Relaxed structures: Y10Sn3As3

One point defect at a time was put into Y10Sn3As3: Sn-on-As antisite; As-on-Sn antisite; O interstitial. The perfect cell has 32 atoms. Its lattice was held, and the atoms relaxed.

A neutral Sn-on-As antisite in Y10Sn3As3 (P-62m), 32-atom cell, relaxed in r2SCAN:
{"group": "Amm2", "cell": {"a": 12.771, "b": 15.127, "c": 8.733}, "sites": [["As", "2a", 0, 0, 0.6168], ["As", "4d", 0, 0.192, 0.1916], ["As", "4e", 0.5, 0.1929, 0.1941], ["Sn", "2b", 0.5, 0, 0.6069], ["Sn", "4c", 0.2538, 0, 0.3955], ["Sn", "8f", 0.2468, 0.1965, 0.8032], ["Y", "2a", 0, 0, 0.2438], ["Y", "2b", 0.5, 0, 0.2385], ["Y", "4c", 0.2496, 0, 0.7592], ["Y", "4d", 0, 0.123, 0.8774], ["Y", "4e", 0.5, 0.1241, 0.8808], ["Y", "8f", 0.1205, 0.1645, 0.4995], ["Y", "8f", 0.2466, 0.1211, 0.1226], ["Y", "8f", 0.3772, 0.1717, 0.499]]}

A neutral Sn-on-As antisite in Y10Sn3As3 (P-62m), 32-atom cell, relaxed in PBEsol:
{"group": "Amm2", "cell": {"a": 12.55, "b": 14.97, "c": 8.643}, "sites": [["As", "2b", 0.5, 0, 0.3848], ["As", "4d", 0, 0.1935, 0.8048], ["As", "4e", 0.5, 0.1931, 0.8076], ["Sn", "2a", 0, 0, 0.3944], ["Sn", "4c", 0.2454, 0, 0.6029], ["Sn", "8f", 0.2535, 0.1972, 0.1978], ["Y", "2a", 0, 0, 0.7623], ["Y", "2b", 0.5, 0, 0.7565], ["Y", "4c", 0.2515, 0, 0.24], ["Y", "4d", 0, 0.1239, 0.1188], ["Y", "4e", 0.5, 0.1229, 0.1225], ["Y", "8f", 0.1226, 0.1723, 0.5009], ["Y", "8f", 0.253, 0.1208, 0.8777], ["Y", "8f", 0.3797, 0.1643, 0.5008]]}

A neutral Sn-on-As antisite in Y10Sn3As3 (P-62m), 32-atom cell, relaxed in r2SCAN+D3(BJ):
{"group": "Amm2", "cell": {"a": 12.678, "b": 15.055, "c": 8.692}, "sites": [["As", "2b", 0.5, 0, 0.6166], ["As", "4d", 0, 0.1929, 0.1942], ["As", "4e", 0.5, 0.1922, 0.1917], ["Sn", "2a", 0, 0, 0.6066], ["Sn", "4c", 0.246, 0, 0.3958], ["Sn", "8f", 0.2532, 0.1966, 0.803], ["Y", "2a", 0, 0, 0.2381], ["Y", "2b", 0.5, 0, 0.2436], ["Y", "4c", 0.2506, 0, 0.7596], ["Y", "4d", 0, 0.1239, 0.8809], ["Y", "4e", 0.5, 0.1229, 0.8775], ["Y", "8f", 0.1227, 0.1719, 0.499], ["Y", "8f", 0.2533, 0.121, 0.1224], ["Y", "8f", 0.3797, 0.1644, 0.4994]]}

A neutral As-on-Sn antisite in Y10Sn3As3 (P-62m), 32-atom cell, relaxed in r2SCAN:
{"group": "Amm2", "cell": {"a": 12.771, "b": 15.127, "c": 8.733}, "sites": [["As", "2a", 0, 0, 0.3864], ["As", "4c", 0.2495, 0, 0.6167], ["As", "8f", 0.2473, 0.1918, 0.1923], ["Sn", "2b", 0.5, 0, 0.3946], ["Sn", "4d", 0, 0.196, 0.8052], ["Sn", "4e", 0.5, 0.1967, 0.803], ["Y", "2a", 0, 0, 0.747], ["Y", "2b", 0.5, 0, 0.7567], ["Y", "4c", 0.2496, 0, 0.2475], ["Y", "4d", 0, 0.1204, 0.1259], ["Y", "4e", 0.5, 0.1214, 0.122], ["Y", "8f", 0.1263, 0.1627, 0.4985], ["Y", "8f", 0.2478, 0.1232, 0.878], ["Y", "8f", 0.3705, 0.1679, 0.4999]]}

A neutral As-on-Sn antisite in Y10Sn3As3 (P-62m), 32-atom cell, relaxed in PBEsol:
{"group": "Amm2", "cell": {"a": 12.55, "b": 14.97, "c": 8.643}, "sites": [["As", "2a", 0, 0, 0.6117], ["As", "4c", 0.251, 0, 0.3849], ["As", "8f", 0.2471, 0.193, 0.807], ["Sn", "2b", 0.5, 0, 0.6039], ["Sn", "4d", 0, 0.197, 0.1953], ["Sn", "4e", 0.5, 0.1973, 0.1979], ["Y", "2a", 0, 0, 0.2527], ["Y", "2b", 0.5, 0, 0.2428], ["Y", "4c", 0.2485, 0, 0.7529], ["Y", "4d", 0, 0.1202, 0.874], ["Y", "4e", 0.5, 0.1211, 0.8783], ["Y", "8f", 0.1266, 0.1619, 0.5013], ["Y", "8f", 0.248, 0.1232, 0.1219], ["Y", "8f", 0.3701, 0.168, 0.5004]]}

A neutral As-on-Sn antisite in Y10Sn3As3 (P-62m), 32-atom cell, relaxed in r2SCAN+D3(BJ):
{"group": "Amm2", "cell": {"a": 12.678, "b": 15.055, "c": 8.692}, "sites": [["As", "2a", 0, 0, 0.3866], ["As", "4c", 0.2498, 0, 0.6165], ["As", "8f", 0.2472, 0.192, 0.1924], ["Sn", "2b", 0.5, 0, 0.3949], ["Sn", "4d", 0, 0.1961, 0.8051], ["Sn", "4e", 0.5, 0.1968, 0.8029], ["Y", "2a", 0, 0, 0.7473], ["Y", "2b", 0.5, 0, 0.757], ["Y", "4c", 0.2493, 0, 0.2473], ["Y", "4d", 0, 0.1203, 0.1257], ["Y", "4e", 0.5, 0.1212, 0.1219], ["Y", "8f", 0.1264, 0.1626, 0.4985], ["Y", "8f", 0.2479, 0.123, 0.8781], ["Y", "8f", 0.3703, 0.1679, 0.4999]]}

A neutral O interstitial in Y10Sn3As3 (P-62m), 32-atom cell, relaxed in r2SCAN:
{"group": "P31m", "cell": {"a": 8.733, "c": 12.771}, "sites": [["As", "3c", 0, 0.3841, 0.7483], ["As", "3c", 0, 0.3862, 0.2496], ["O", "1a", 0, 0, 0.1271], ["Sn", "3c", 0, 0.6025, 0.9992], ["Sn", "3c", 0, 0.6066, 0.4988], ["Y", "2b", "1/3", "2/3", 0.1284], ["Y", "2b", "1/3", "2/3", 0.371], ["Y", "2b", "1/3", "2/3", 0.6281], ["Y", "2b", "1/3", "2/3", 0.871], ["Y", "3c", 0, 0.2338, 0.0102], ["Y", "3c", 0, 0.243, 0.4983], ["Y", "3c", 0, 0.7553, 0.7511], ["Y", "3c", 0, 0.7627, 0.2452]]}

A neutral O interstitial in Y10Sn3As3 (P-62m), 32-atom cell, relaxed in PBEsol:
{"group": "P31m", "cell": {"a": 8.643, "c": 12.55}, "sites": [["As", "3c", 0, 0.3858, 0.7489], ["As", "3c", 0, 0.3884, 0.2499], ["O", "1a", 0, 0, 0.127], ["Sn", "3c", 0, 0.6011, 0.9992], ["Sn", "3c", 0, 0.6051, 0.4989], ["Y", "2b", "1/3", "2/3", 0.1289], ["Y", "2b", "1/3", "2/3", 0.3706], ["Y", "2b", "1/3", "2/3", 0.6286], ["Y", "2b", "1/3", "2/3", 0.8708], ["Y", "3c", 0, 0.2334, 0.0091], ["Y", "3c", 0, 0.2423, 0.4985], ["Y", "3c", 0, 0.7554, 0.751], ["Y", "3c", 0, 0.7631, 0.2451]]}

A neutral O interstitial in Y10Sn3As3 (P-62m), 32-atom cell, relaxed in r2SCAN+D3(BJ):
{"group": "P31m", "cell": {"a": 8.692, "c": 12.678}, "sites": [["As", "3c", 0, 0.3843, 0.7486], ["As", "3c", 0, 0.3867, 0.2497], ["O", "1a", 0, 0, 0.1271], ["Sn", "3c", 0, 0.6023, 0.9992], ["Sn", "3c", 0, 0.6064, 0.4989], ["Y", "2b", "1/3", "2/3", 0.1286], ["Y", "2b", "1/3", "2/3", 0.3709], ["Y", "2b", "1/3", "2/3", 0.6283], ["Y", "2b", "1/3", "2/3", 0.8709], ["Y", "3c", 0, 0.2339, 0.0093], ["Y", "3c", 0, 0.2427, 0.4984], ["Y", "3c", 0, 0.7556, 0.7511], ["Y", "3c", 0, 0.7627, 0.2454]]}
